Relaxed structures from a DFT study of interstitial H in amorphous In-Ga-Zn oxide (In:Ga:Zn = 2:1:2)

They can include metastable forms and reference structures, such as a clean host or a free molecule. Learned potentials proposed many of the starting structures, and made any amorphous part.

A periodic cell (Ga14HIn28O91Zn28, net moment 1 μB), relaxed in r2SCAN:
162
Lattice="12.7405 0 0 0 12.7405 0 0 0 12.7405" pbc="T T T"
O 5.979 7.276 0.105
Ga 8.065 11.702 0.242
Ga 3.238 1.468 0.306
O 2.127 12.707 0.301
O 1.26 9.538 0.643
O 11.877 11.947 0.633
In 1.657 4.797 0.693
O 12.605 3.644 0.813
In 11.057 5.362 0.776
Zn 4.245 7.74 0.945
O 3.058 3.205 1.049
O 9.752 7.178 1.036
Ga 8.335 2.557 1.135
O 0.344 6.458 1.073
O 7.827 0.531 1.236
O 10.122 1.88 1.265
In 7.741 6.418 1.333
O 9.354 10.877 1.339
In 4.852 4.348 1.41
O 3.411 6.012 1.399
H 3.77 11.097 1.417
O 9.018 4.41 1.609
In 5.857 0.696 1.89
O 6.487 2.761 1.855
In 0.122 10.659 2.024
O 7.601 8.463 2.094
In 10.142 0.024 2.178
O 3.784 0.984 2.244
In 9.627 8.945 2.202
O 6.38 5.425 2.516
O 11.741 8.91 2.51
O 4.451 8.633 2.648
In 12.568 3.392 2.913
O 11.366 5.182 2.878
Zn 12.718 7.043 2.9
O 5.497 11.578 2.932
Zn 3.464 11.861 2.887
O 1.665 4.372 3.099
O 0.917 1.654 3.273
O 1.861 10.763 3.295
In 2.833 2.488 3.431
Ga 9.744 4.171 3.374
In 6.247 9.357 3.353
O 11.573 11.733 3.359
O 4.487 3.838 3.493
Ga 6.532 3.805 3.515
In 3.061 5.85 3.501
Zn 2.836 9.041 3.549
O 1.756 7.476 3.723
O 8.249 3.077 3.825
O 8.976 0.049 3.941
O 10.924 2.732 4.009
Zn 12.619 0.359 4.101
O 9.573 9.13 4.358
Zn 11.531 9.177 4.543
Zn 9.045 11.028 4.632
O 9.418 5.51 4.716
O 12.159 7.262 4.776
O 7.077 10.601 4.844
O 3.519 12.296 4.79
O 6.113 1.394 4.938
O 6.551 7.916 5.051
In 5.581 12.108 5.149
In 8.26 1.462 5.229
O 6.412 4.213 5.348
O 3.728 6.092 5.381
Ga 11.022 6.055 5.492
In 1.936 11.114 5.527
O 2.873 2.479 5.631
Zn 1.111 7.886 5.642
O 2.985 9.269 5.647
O 0.17 9.801 5.73
In 8.53 7.9 5.845
Zn 11.175 2.856 5.888
O 0.382 12.618 5.861
Zn 8.285 4.488 5.99
In 5.715 6.133 5.957
In 4.9 2.703 6.12
O 11.883 4.683 6.298
O 9.996 11.284 6.36
O 9.284 2.859 6.513
Zn 6.145 9.295 6.527
O 10.276 7.245 6.711
In 1.635 1.312 6.873
Zn 2.865 5.3 6.867
O 5.434 10.997 6.938
O 7.657 0.149 7
O 7.666 6.138 6.953
In 11.916 11.124 7.104
O 12.47 2.326 7.22
Ga 3.275 8.458 7.272
O 7.959 9.379 7.336
O 4.694 4.503 7.351
O 1.929 7.202 7.361
O 5.034 7.71 7.362
Ga 8.479 11.215 7.375
O 2.265 11.956 7.519
O 4.771 1.114 7.748
Ga 12.734 4.23 7.875
O 6.988 2.869 8.093
Ga 6.544 1.037 8.237
O 1.785 4.528 8.18
In 4.093 11.447 8.35
Zn 8.935 2.917 8.447
In 11.17 7.7 8.475
O 12.005 9.513 8.51
Ga 5.744 4.072 8.774
Zn 8.287 6.118 8.788
O 3.376 9.505 8.777
O 12.223 12.255 8.801
O 12.284 6.014 8.883
O 1.75 1.47 8.981
Ga 5.293 7.292 9.145
In 11.751 1.465 9.162
O 8.742 11.137 9.174
O 9.68 1.376 9.322
Zn 1.397 12.27 9.307
O 9.181 4.529 9.529
O 6.351 5.719 9.486
In 1.627 6.252 9.506
O 9.332 7.612 9.507
Zn 8.134 9.282 9.514
Zn 3.63 1.476 9.637
O 12.254 3.497 9.551
O 3.713 6.776 9.913
O 6.262 8.623 9.913
O 6.932 0.512 9.978
O 4.901 3.023 9.995
Ga 8.744 12.733 10.079
Zn 0.043 9.826 10.193
O 4.004 12.288 10.214
Zn 11.346 5.01 10.375
Zn 3.127 8.608 10.483
Zn 1.103 2.822 10.607
O 1.22 8.082 10.605
O 1.225 11.182 10.891
Zn 3.572 4.041 11.149
O 1.802 4.847 11.235
O 12.413 1.462 11.251
Ga 8.801 4.256 11.348
Zn 5.587 12.478 11.256
O 2.776 2.192 11.352
Zn 6.229 5.927 11.476
Zn 6.003 2.6 11.634
In 9.671 7.726 11.645
O 8.357 9.313 11.635
O 11.369 9.281 11.624
O 11.409 6.522 11.652
O 9.318 12.246 11.732
O 10.517 4.009 11.908
O 8.172 5.917 11.905
O 7.861 2.854 12.04
In 6.285 9.154 11.96
O 5.231 4.429 12.137
O 4.025 9.188 12.124
Zn 0.415 12.682 12.113
Zn 10.639 10.911 12.268
In 0.161 7.994 12.435
In 2.68 10.788 12.459
O 6.39 11.187 12.466
O 5.098 1.134 12.595
Zn 11.365 2.356 12.595

A periodic cell (Ga14HIn28O91Zn28, net moment 1 μB), relaxed in HSE06:
162
Lattice="12.7405 0 0 0 12.7405 0 0 0 12.7405" pbc="T T T"
O 5.97 7.283 0.087
Ga 8.006 11.799 0.332
Ga 3.291 1.435 0.396
O 2.238 12.595 0.371
O 1.265 9.552 0.589
O 11.874 11.933 0.623
In 1.648 4.807 0.702
O 12.602 3.666 0.817
In 11.038 5.38 0.759
O 9.712 7.211 1.024
Zn 4.267 7.747 0.973
Ga 8.337 2.553 1.121
O 3.055 3.205 1.138
O 0.343 6.476 1.061
O 10.104 1.836 1.246
O 7.736 0.593 1.327
In 7.719 6.454 1.315
O 9.326 10.912 1.347
In 4.834 4.355 1.446
O 3.406 6.007 1.417
H 5.498 11.219 1.397
O 9.027 4.426 1.596
O 6.498 2.871 1.807
In 0.16 10.647 2.001
O 7.561 8.48 2.125
In 10.245 0.001 2.18
In 9.583 8.97 2.194
In 5.918 0.871 2.303
O 3.813 1.01 2.317
O 5.374 11.412 2.346
O 6.35 5.481 2.509
O 11.701 8.946 2.486
O 4.419 8.562 2.716
O 11.367 5.225 2.848
In 12.565 3.437 2.908
Zn 12.651 7.08 2.886
Zn 3.429 11.96 2.942
O 1.658 4.439 3.122
O 0.909 1.693 3.196
O 1.887 10.809 3.273
O 11.678 11.747 3.343
In 2.786 2.565 3.389
Ga 9.762 4.206 3.356
In 6.196 9.316 3.41
Ga 6.608 3.88 3.469
In 2.986 5.988 3.486
O 4.577 3.702 3.585
Zn 2.817 9.102 3.575
O 1.685 7.561 3.72
O 8.28 3.083 3.762
O 9.063 0.021 3.91
O 10.939 2.792 4.006
Zn 0.006 0.345 4.098
O 9.51 9.155 4.346
O 6.187 1.272 4.51
Zn 11.492 9.236 4.511
Zn 8.883 11.021 4.632
O 9.429 5.508 4.717
O 12.103 7.305 4.773
O 6.863 10.721 4.806
O 3.712 12.084 4.859
In 8.306 1.459 5.112
O 6.544 7.936 5.098
O 6.481 4.227 5.317
O 3.745 6.027 5.332
Ga 11.02 6.066 5.502
O 2.841 2.454 5.571
Zn 1.048 7.937 5.647
In 2.002 11.117 5.575
In 5.593 12.277 5.642
O 2.956 9.241 5.702
O 0.161 9.845 5.702
In 4.894 2.806 5.81
Zn 11.164 2.869 5.895
In 8.531 7.899 5.854
O 0.499 12.632 5.867
Zn 8.321 4.501 6.016
In 5.715 6.128 5.96
O 11.868 4.691 6.312
O 9.975 11.273 6.321
O 9.258 2.827 6.495
Zn 6.128 9.29 6.577
O 10.258 7.235 6.72
Zn 2.858 5.269 6.85
O 7.646 0.141 6.886
In 1.665 1.356 6.901
O 7.656 6.142 6.955
In 11.886 11.114 7.061
O 5.037 1.133 7.18
O 12.473 2.325 7.225
O 4.702 4.473 7.277
O 1.885 7.138 7.327
Ga 3.23 8.375 7.29
O 7.978 9.387 7.304
O 5.556 10.957 7.281
O 4.995 7.667 7.371
Ga 8.491 11.222 7.373
O 2.365 11.942 7.564
Ga 12.721 4.213 7.879
Ga 6.578 1.085 8.17
O 7.025 2.892 8.211
O 1.766 4.514 8.18
Zn 8.961 2.924 8.461
In 11.147 7.697 8.472
O 11.987 9.506 8.481
In 4.041 11.234 8.537
Ga 5.662 4.008 8.748
O 12.179 12.283 8.713
Zn 8.25 6.094 8.805
O 3.288 9.354 8.846
O 12.26 6.014 8.885
O 1.758 1.466 8.996
Ga 5.263 7.232 9.147
In 11.73 1.465 9.178
O 8.745 11.145 9.161
Zn 1.321 12.264 9.223
O 9.664 1.355 9.326
O 12.216 3.489 9.55
O 9.216 4.543 9.545
O 6.3 5.654 9.48
In 1.582 6.22 9.499
O 9.317 7.599 9.495
Zn 8.117 9.272 9.484
O 6.875 0.462 9.894
Zn 3.491 1.401 9.895
O 3.689 6.68 9.92
O 6.224 8.584 9.891
O 4.806 2.94 9.965
Ga 8.695 12.729 10.081
Zn 12.73 9.806 10.189
Zn 11.274 5.016 10.344
O 3.99 12.249 10.301
O 1.189 8.042 10.619
Zn 3.118 8.454 10.58
Zn 1.028 2.87 10.693
O 1.146 11.225 10.836
Zn 3.538 4.02 11.147
O 1.767 4.824 11.249
O 12.407 1.448 11.268
Zn 5.608 12.521 11.321
Ga 8.79 4.253 11.358
O 2.677 2.189 11.496
Zn 6.202 5.893 11.481
In 9.654 7.728 11.629
O 8.339 9.289 11.582
O 11.342 9.295 11.629
Zn 5.969 2.616 11.685
O 11.373 6.526 11.656
O 9.217 12.258 11.753
O 10.505 4.012 11.918
O 8.142 5.905 11.902
In 6.295 9.141 11.921
O 7.852 2.845 12.023
O 5.173 4.416 12.148
O 4.028 9.215 12.148
Zn 0.461 12.707 12.177
In 2.624 10.761 12.274
Zn 10.572 10.925 12.28
In 0.125 8 12.434
O 6.373 11.159 12.51
O 5.099 1.158 12.631
Zn 11.351 2.366 12.606

A periodic cell (Ga14HIn28O91Zn28, charge +1), relaxed in r2SCAN:
162
Lattice="12.7405 0 0 0 12.7405 0 0 0 12.7405" pbc="T T T"
O 5.946 7.243 0.104
Ga 3.218 1.419 0.319
Ga 8.084 11.672 0.314
O 2.195 12.579 0.346
O 1.319 9.597 0.548
O 11.904 11.977 0.639
In 1.619 4.763 0.719
O 12.567 3.636 0.808
In 11.061 5.355 0.799
Zn 4.216 7.731 0.964
Ga 8.303 2.513 1.135
O 3.043 3.185 1.058
O 0.296 6.453 1.111
O 9.738 7.137 1.073
O 10.114 1.892 1.269
In 7.662 6.468 1.295
O 7.822 0.475 1.392
In 4.818 4.313 1.437
O 3.374 5.981 1.431
O 9.407 10.904 1.392
O 8.872 4.439 1.55
In 5.79 0.626 1.848
O 6.474 2.712 1.872
In 0.255 10.717 2.005
In 10.406 0.018 2.086
O 7.593 8.519 2.069
O 3.761 0.995 2.221
In 9.642 8.943 2.176
O 11.783 8.979 2.431
O 6.335 5.405 2.501
O 4.493 8.616 2.651
Zn 0.073 7.251 2.84
In 12.493 3.194 2.885
O 11.249 4.892 2.935
O 5.355 11.591 2.974
Zn 3.337 12.035 3.022
O 0.947 1.485 3.098
O 1.582 4.331 3.089
H 8.187 0.142 3.17
Ga 9.537 4.333 3.294
In 6.242 9.466 3.322
O 1.924 10.755 3.312
In 2.741 2.462 3.403
O 11.626 11.703 3.393
Ga 6.609 3.797 3.455
In 2.936 5.856 3.502
O 4.516 3.678 3.592
Zn 2.944 9.084 3.607
O 1.782 7.559 3.746
O 8.339 3.007 3.796
O 8.868 0.092 3.877
O 11.183 2.102 4.147
Zn 12.431 0.523 4.25
O 9.592 9.15 4.324
Zn 11.551 9.254 4.466
Zn 9.009 10.999 4.644
O 9.345 5.604 4.682
O 12.138 7.265 4.662
O 7.07 10.692 4.845
O 6.568 7.987 5.038
O 3.432 12.463 4.97
O 6.089 1.421 5.058
In 5.476 12.115 5.215
O 6.524 4.316 5.258
O 3.748 5.993 5.324
In 8.188 1.517 5.388
Ga 11.029 6.056 5.412
O 2.791 2.54 5.63
Zn 1.058 7.921 5.643
In 1.908 11.132 5.556
In 4.824 2.996 5.736
O 2.991 9.305 5.663
O 0.142 9.798 5.725
In 8.544 7.921 5.827
Zn 11.177 2.811 5.893
In 5.732 6.209 5.899
O 0.37 12.615 5.903
Zn 8.33 4.58 6.068
O 11.818 4.662 6.26
O 9.94 11.428 6.316
O 9.271 2.917 6.545
Zn 6.149 9.319 6.536
O 10.305 7.254 6.642
In 1.664 1.288 6.893
Zn 2.848 5.326 6.867
O 7.658 6.192 6.973
O 5.36 10.959 6.981
O 7.604 0.157 7.062
In 11.866 11.141 7.075
O 12.487 2.341 7.249
O 4.704 4.505 7.264
O 1.915 7.193 7.309
O 5.013 7.693 7.342
Ga 3.258 8.462 7.27
O 7.984 9.4 7.325
Ga 8.466 11.237 7.399
O 2.211 11.881 7.592
Ga 12.703 4.225 7.856
O 6.906 2.782 8.084
O 4.655 0.743 8.207
O 1.758 4.539 8.172
Ga 6.455 0.973 8.332
In 11.134 7.684 8.437
Zn 8.847 2.897 8.492
O 11.938 9.515 8.473
In 4.041 11.386 8.479
Ga 5.686 4.035 8.721
Zn 8.232 6.122 8.836
O 3.367 9.414 8.827
O 12.074 12.271 8.778
O 12.251 6.009 8.864
O 1.699 1.448 9.008
Ga 5.27 7.266 9.125
In 11.713 1.493 9.162
O 8.719 11.143 9.2
Zn 1.243 12.253 9.253
O 9.639 1.388 9.367
O 9.116 4.513 9.547
O 6.307 5.676 9.46
In 1.588 6.226 9.511
O 9.32 7.608 9.505
Zn 8.122 9.276 9.526
O 12.222 3.518 9.56
Zn 3.563 1.435 9.702
O 3.7 6.691 9.902
O 6.263 8.567 9.924
O 4.844 3.045 9.986
O 6.921 0.498 10.085
Ga 8.735 12.729 10.132
Zn 12.706 9.79 10.163
Zn 11.318 5.023 10.383
Zn 3.145 8.492 10.528
O 3.921 11.845 10.55
Zn 1.081 2.826 10.605
O 1.203 8.06 10.604
O 1.048 11.218 10.846
Zn 3.553 4.033 11.162
O 12.408 1.464 11.258
O 1.773 4.806 11.256
Zn 5.585 12.409 11.297
O 2.752 2.13 11.371
Ga 8.755 4.255 11.373
Zn 6.179 5.898 11.455
Zn 5.982 2.581 11.598
In 9.662 7.709 11.648
O 11.342 9.272 11.638
O 11.413 6.525 11.673
O 8.344 9.299 11.658
O 9.313 12.25 11.793
O 10.476 4.033 11.927
O 8.134 5.934 11.88
O 7.843 2.816 12.047
In 6.267 9.139 11.974
In 2.713 10.808 12.117
Zn 0.47 12.721 12.135
O 5.213 4.396 12.164
O 4.031 9.131 12.159
Zn 10.663 10.919 12.259
Zn 11.331 2.377 12.549
In 0.165 8.024 12.453
O 5.087 1.117 12.584
O 6.397 11.162 12.586

A periodic cell (Ga14HIn28O91Zn28, charge +1), relaxed in HSE06:
162
Lattice="12.7405 0 0 0 12.7405 0 0 0 12.7405" pbc="T T T"
O 5.958 7.26 0.103
Ga 3.22 1.418 0.309
Ga 8.068 11.658 0.323
O 2.203 12.577 0.324
O 1.289 9.608 0.534
O 11.894 11.943 0.615
In 1.628 4.776 0.719
O 12.585 3.649 0.81
In 11.069 5.363 0.8
O 3.051 3.2 1.029
Zn 4.232 7.738 0.974
Ga 8.308 2.51 1.131
O 0.308 6.467 1.101
O 9.728 7.136 1.077
O 10.104 1.859 1.252
In 7.665 6.467 1.298
O 7.814 0.448 1.405
In 4.813 4.308 1.447
O 3.386 5.982 1.448
O 9.392 10.874 1.389
O 8.877 4.406 1.576
In 5.785 0.633 1.841
O 6.492 2.693 1.877
In 0.235 10.711 2.004
In 10.391 12.728 2.035
O 7.599 8.492 2.11
O 3.755 1.007 2.203
In 9.633 8.928 2.195
O 6.343 5.388 2.475
O 11.765 8.987 2.458
O 4.494 8.643 2.656
Zn 0.068 7.261 2.838
In 12.527 3.231 2.885
O 11.262 4.904 2.899
O 5.357 11.614 2.962
Zn 3.333 12.039 2.999
O 0.952 1.521 3.104
O 1.614 4.335 3.088
H 8.197 0.162 3.179
Ga 9.579 4.282 3.303
In 6.245 9.457 3.326
O 1.908 10.761 3.29
In 2.751 2.456 3.407
Ga 6.627 3.798 3.444
O 11.629 11.759 3.352
In 2.928 5.873 3.501
O 4.537 3.637 3.578
Zn 2.931 9.099 3.599
O 1.783 7.562 3.733
O 8.332 3.007 3.832
O 8.857 0.102 3.899
Zn 12.41 0.568 4.236
O 11.201 2.198 4.15
O 9.574 9.152 4.335
Zn 11.529 9.218 4.495
O 9.391 5.554 4.688
O 12.149 7.256 4.675
Zn 8.984 11.006 4.657
O 7.041 10.69 4.833
O 3.422 12.443 4.941
O 6.578 7.987 5.05
O 6.076 1.414 5.125
O 6.512 4.334 5.242
In 5.452 12.116 5.196
O 3.775 5.947 5.3
In 8.166 1.513 5.406
Ga 11.033 6.064 5.436
In 1.895 11.149 5.539
O 2.805 2.51 5.625
Zn 1.071 7.949 5.636
In 4.819 3.019 5.716
O 2.945 9.307 5.661
O 0.128 9.822 5.72
Zn 11.162 2.842 5.921
In 5.741 6.218 5.893
In 8.537 7.941 5.854
O 0.367 12.633 5.883
Zn 8.323 4.571 6.042
O 11.815 4.684 6.304
O 9.946 11.404 6.322
Zn 6.149 9.341 6.534
O 9.253 2.901 6.557
O 10.306 7.285 6.638
In 1.643 1.294 6.884
Zn 2.867 5.355 6.884
O 5.311 10.962 6.949
O 7.667 6.192 6.967
O 7.625 0.151 7.088
In 11.87 11.148 7.071
O 12.484 2.352 7.263
O 4.713 4.494 7.262
O 1.93 7.194 7.291
O 5.005 7.691 7.329
Ga 3.256 8.473 7.264
O 7.975 9.418 7.328
Ga 8.49 11.242 7.422
O 2.21 11.894 7.571
Ga 12.714 4.229 7.875
O 6.907 2.774 8.114
O 4.67 0.725 8.234
O 1.758 4.564 8.184
Ga 6.463 0.965 8.34
In 11.134 7.688 8.437
Zn 8.846 2.882 8.509
O 11.932 9.514 8.464
In 4.027 11.393 8.47
Ga 5.688 4.032 8.722
O 12.083 12.293 8.748
Zn 8.235 6.107 8.835
O 3.366 9.423 8.811
O 12.254 6.029 8.886
O 1.707 1.456 8.989
Ga 5.268 7.261 9.108
In 11.715 1.499 9.17
O 8.742 11.135 9.215
Zn 1.243 12.262 9.235
O 9.652 1.379 9.386
O 6.301 5.678 9.459
In 1.589 6.221 9.53
O 9.331 7.594 9.505
Zn 8.129 9.267 9.537
O 12.225 3.521 9.568
O 9.114 4.505 9.564
Zn 3.565 1.474 9.674
O 3.696 6.7 9.879
O 6.254 8.561 9.911
O 4.849 3.059 9.995
O 6.929 0.476 10.085
Ga 8.738 12.722 10.143
Zn 12.711 9.776 10.156
Zn 11.313 5.026 10.388
Zn 3.148 8.495 10.51
O 3.928 11.794 10.545
Zn 1.082 2.822 10.612
O 1.206 8.049 10.607
O 1.052 11.214 10.823
Zn 3.557 4.022 11.193
O 12.411 1.463 11.26
O 1.784 4.816 11.27
Zn 5.576 12.395 11.291
O 2.757 2.127 11.362
Ga 8.761 4.253 11.389
Zn 6.183 5.897 11.464
Zn 5.981 2.584 11.613
In 9.66 7.695 11.65
O 11.341 9.25 11.624
O 11.403 6.523 11.691
O 8.331 9.258 11.652
O 9.295 12.223 11.801
O 10.48 4.042 11.944
O 8.133 5.922 11.899
In 6.251 9.133 11.945
O 7.846 2.816 12.051
In 2.701 10.805 12.106
Zn 0.464 12.701 12.127
O 5.221 4.398 12.183
O 4.014 9.132 12.155
Zn 10.643 10.888 12.25
In 0.166 8.023 12.442
O 5.088 1.107 12.58
Zn 11.344 2.389 12.559
O 6.4 11.135 12.566

A periodic cell (Ga14HIn28O91Zn28, charge -1), relaxed in r2SCAN:
162
Lattice="12.7405 0 0 0 12.7405 0 0 0 12.7405" pbc="T T T"
O 5.87 7.312 0.1
Ga 8.126 11.719 0.239
Ga 3.248 1.489 0.324
O 2.195 12.681 0.339
O 1.327 9.737 0.536
In 1.691 4.845 0.68
O 11.882 12.049 0.666
O 12.637 3.69 0.822
In 11.088 5.412 0.793
Zn 3.984 7.706 0.788
O 9.748 7.18 1.046
Ga 8.342 2.561 1.147
O 3.03 3.204 1.082
O 0.353 6.487 1.108
O 7.858 0.536 1.248
O 10.14 1.899 1.274
In 7.7 6.449 1.322
O 9.404 10.897 1.343
In 4.865 4.299 1.464
O 3.434 5.885 1.524
O 9.015 4.405 1.613
In 5.873 0.644 1.88
O 6.495 2.73 1.864
In 0.185 10.72 1.985
O 7.597 8.502 2.057
In 10.176 0.045 2.203
O 3.804 1.027 2.247
In 9.642 8.958 2.183
O 6.405 5.399 2.535
O 4.411 8.618 2.506
O 11.777 8.971 2.482
In 12.588 3.406 2.919
O 11.362 5.176 2.897
Zn 12.736 7.126 2.895
O 5.359 11.569 2.907
Zn 3.362 12.039 2.982
O 0.936 1.642 3.235
O 1.666 4.36 3.239
In 6.174 9.376 3.27
O 1.898 10.8 3.289
Ga 9.747 4.156 3.364
O 11.609 11.728 3.372
In 2.834 2.51 3.469
Ga 6.564 3.779 3.536
Zn 2.877 9.083 3.509
O 4.551 3.753 3.569
In 3.034 5.876 3.551
O 1.765 7.535 3.746
O 8.272 3.036 3.825
O 8.974 0.045 3.946
O 10.946 2.713 4.008
Zn 12.632 0.38 4.102
O 9.579 9.145 4.33
Zn 11.546 9.263 4.5
Zn 8.974 11.015 4.614
O 9.412 5.501 4.704
O 12.138 7.315 4.747
O 7.017 10.58 4.812
O 3.469 12.442 4.937
O 6.13 1.371 4.991
O 6.551 7.912 5.009
In 5.524 12.092 5.13
In 8.273 1.449 5.261
O 6.463 4.217 5.369
O 3.753 6.096 5.401
Ga 11.022 6.076 5.441
In 1.945 11.13 5.542
Zn 1.092 7.915 5.637
O 3.06 9.323 5.628
O 2.862 2.556 5.675
O 0.182 9.825 5.732
In 8.524 7.916 5.819
Zn 11.183 2.877 5.884
In 5.747 6.139 5.947
O 0.383 12.644 5.864
Zn 8.317 4.508 6.021
In 4.91 2.712 6.101
O 11.886 4.715 6.27
O 9.968 11.283 6.325
O 9.298 2.869 6.535
Zn 6.146 9.327 6.481
O 10.272 7.253 6.678
In 1.649 1.332 6.867
Zn 2.883 5.27 6.857
O 7.694 0.163 7.037
O 7.682 6.16 6.971
O 5.463 11.034 6.976
In 11.887 11.163 7.07
O 12.48 2.365 7.218
Ga 3.297 8.471 7.247
O 1.93 7.233 7.318
O 5.059 7.72 7.339
O 7.959 9.382 7.317
O 4.706 4.489 7.351
Ga 8.479 11.21 7.381
O 2.239 11.955 7.55
O 4.749 1.096 7.812
Ga 12.724 4.265 7.858
O 6.978 2.853 8.106
Ga 6.535 1.019 8.247
O 1.776 4.558 8.173
In 11.173 7.723 8.431
In 4.074 11.445 8.371
Zn 8.914 2.939 8.469
O 11.916 9.576 8.496
O 12.14 12.331 8.742
Ga 5.743 4.066 8.785
Zn 8.279 6.146 8.822
O 3.411 9.487 8.771
O 12.281 6.042 8.856
O 1.75 1.517 8.975
Ga 5.314 7.305 9.123
In 11.724 1.529 9.172
O 8.762 11.127 9.177
Zn 1.303 12.333 9.246
O 9.658 1.406 9.354
O 12.237 3.546 9.542
O 6.345 5.712 9.495
In 1.629 6.292 9.466
O 9.373 7.619 9.525
Zn 8.162 9.274 9.532
O 9.163 4.546 9.553
Zn 3.623 1.472 9.656
O 3.723 6.768 9.863
O 6.331 8.57 9.925
O 6.929 0.475 9.985
O 4.904 3.028 10.017
Ga 8.753 12.726 10.078
Zn 12.72 9.844 10.182
O 3.953 12.253 10.283
Zn 11.364 5.061 10.393
O 1.198 8.165 10.463
Zn 3.162 8.562 10.523
Zn 1.111 2.872 10.598
O 1.08 11.303 10.829
Zn 3.579 4.053 11.16
O 1.801 4.851 11.21
O 12.426 1.526 11.259
Zn 5.593 12.453 11.269
O 2.774 2.196 11.366
Ga 8.793 4.295 11.381
Zn 6.184 5.958 11.493
Zn 6.008 2.614 11.66
O 11.49 6.557 11.669
In 9.766 7.776 11.664
O 8.391 9.317 11.653
O 11.444 9.294 11.697
O 9.37 12.251 11.721
O 10.521 4.064 11.926
O 8.138 5.947 11.925
O 4.161 9.528 11.884
O 7.871 2.864 12.048
In 6.308 9.172 11.977
In 2.705 10.931 12.129
Zn 0.434 0.03 12.164
O 5.223 4.429 12.175
Zn 10.713 10.942 12.293
In 0.407 8.019 12.428
H 2.642 7.535 12.547
O 6.449 11.216 12.495
O 5.104 1.129 12.597
Zn 11.372 2.409 12.611

A periodic cell (Ga14HIn28O91Zn28, charge -1), relaxed in HSE06:
162
Lattice="12.7405 0 0 0 12.7405 0 0 0 12.7405" pbc="T T T"
O 5.91 7.354 0.091
Ga 8.121 11.738 0.246
Ga 3.252 1.477 0.298
O 2.206 12.663 0.327
O 1.264 9.662 0.571
In 1.687 4.833 0.68
O 11.899 11.993 0.651
O 12.634 3.689 0.822
In 11.066 5.4 0.786
Zn 4.056 7.652 0.862
Ga 8.352 2.554 1.15
O 3.031 3.198 1.053
O 0.371 6.486 1.071
O 9.72 7.191 1.053
O 7.849 0.533 1.269
O 10.139 1.859 1.266
In 7.681 6.485 1.322
O 9.392 10.892 1.346
In 4.858 4.276 1.461
O 3.431 5.861 1.542
O 9.042 4.38 1.623
In 5.862 0.654 1.876
O 6.508 2.722 1.877
In 0.148 10.689 2.012
O 7.596 8.502 2.11
In 10.16 0.032 2.211
O 3.794 1.027 2.236
In 9.626 8.959 2.204
O 6.41 5.387 2.495
O 4.426 8.651 2.531
O 11.747 8.95 2.504
In 12.586 3.41 2.904
O 11.384 5.206 2.865
Zn 12.716 7.074 2.894
O 5.372 11.589 2.903
Zn 3.372 12.03 2.982
O 0.927 1.655 3.226
O 1.663 4.345 3.22
In 6.18 9.403 3.288
O 1.887 10.789 3.272
Ga 9.761 4.177 3.372
O 11.609 11.756 3.351
In 2.826 2.5 3.45
O 4.54 3.746 3.544
Ga 6.564 3.787 3.525
Zn 2.85 9.062 3.498
In 3.021 5.843 3.561
O 1.76 7.5 3.721
O 8.273 3.077 3.864
O 9.001 0.061 3.97
O 10.96 2.771 4.013
Zn 12.659 0.372 4.103
O 9.564 9.15 4.347
Zn 11.528 9.207 4.53
Zn 8.974 11.029 4.645
O 9.442 5.508 4.714
O 12.155 7.29 4.77
O 7.004 10.606 4.817
O 3.47 12.392 4.927
O 6.131 1.38 4.971
O 6.558 7.927 5.028
In 5.52 12.117 5.139
In 8.258 1.46 5.255
O 6.435 4.236 5.352
O 3.764 6.081 5.388
Ga 11.021 6.089 5.49
In 1.945 11.114 5.547
O 2.861 2.517 5.641
Zn 1.114 7.923 5.623
O 2.988 9.278 5.643
O 0.165 9.836 5.73
In 8.516 7.934 5.843
Zn 11.168 2.9 5.901
In 5.748 6.154 5.945
O 0.406 12.635 5.862
Zn 8.302 4.499 5.987
In 4.897 2.728 6.082
O 11.859 4.727 6.329
O 9.979 11.288 6.353
O 9.287 2.862 6.534
Zn 6.146 9.346 6.484
O 10.274 7.298 6.686
In 1.655 1.321 6.856
Zn 2.901 5.304 6.894
O 7.684 0.173 7.034
O 7.688 6.162 6.958
O 5.417 11.036 6.962
In 11.895 11.152 7.08
O 12.489 2.361 7.213
O 4.72 4.511 7.344
O 1.927 7.197 7.32
O 5.049 7.72 7.333
Ga 3.28 8.438 7.26
O 7.955 9.411 7.316
Ga 8.485 11.237 7.396
O 2.263 11.936 7.545
O 4.793 1.241 7.722
Ga 12.738 4.246 7.875
O 7.023 2.895 8.15
Ga 6.54 1.067 8.238
O 1.777 4.564 8.194
In 4.055 11.345 8.391
Zn 8.949 2.941 8.483
In 11.167 7.718 8.452
O 11.937 9.554 8.493
O 12.183 12.323 8.732
Ga 5.751 4.08 8.775
Zn 8.274 6.135 8.818
O 3.382 9.425 8.791
O 1.757 1.518 8.947
O 12.278 6.051 8.889
Ga 5.301 7.308 9.115
In 11.752 1.51 9.165
O 8.754 11.143 9.185
O 9.694 1.395 9.349
Zn 1.346 12.333 9.254
O 12.237 3.53 9.544
O 6.345 5.727 9.495
In 1.62 6.278 9.491
O 9.365 7.617 9.521
Zn 8.158 9.281 9.528
Zn 3.648 1.515 9.584
O 9.19 4.559 9.577
O 3.72 6.746 9.85
O 6.315 8.577 9.907
O 6.938 0.506 9.968
O 4.913 3.057 10.014
Ga 8.749 0.004 10.079
O 4.019 12.359 10.15
Zn 0.002 9.83 10.175
Zn 11.319 5.045 10.374
O 1.188 8.125 10.519
Zn 1.117 2.862 10.601
Zn 3.171 8.502 10.607
O 1.113 11.277 10.831
Zn 3.583 4.045 11.171
O 1.807 4.855 11.23
Zn 5.578 12.448 11.248
O 12.436 1.51 11.256
O 2.783 2.19 11.347
Ga 8.793 4.291 11.398
Zn 6.185 5.963 11.499
O 8.366 9.3 11.642
Zn 6.008 2.615 11.653
O 11.426 6.545 11.683
In 9.715 7.761 11.665
O 11.409 9.283 11.666
O 4.197 9.711 11.737
O 9.356 12.252 11.719
O 10.516 4.049 11.935
O 8.134 5.937 11.942
In 6.283 9.209 11.936
O 7.87 2.867 12.059
Zn 0.437 0.009 12.16
O 5.228 4.437 12.187
In 2.625 10.848 12.235
Zn 10.69 10.932 12.291
In 0.289 8.006 12.417
H 2.847 7.642 12.482
O 6.465 11.23 12.473
O 5.107 1.128 12.595
Zn 11.376 2.4 12.61
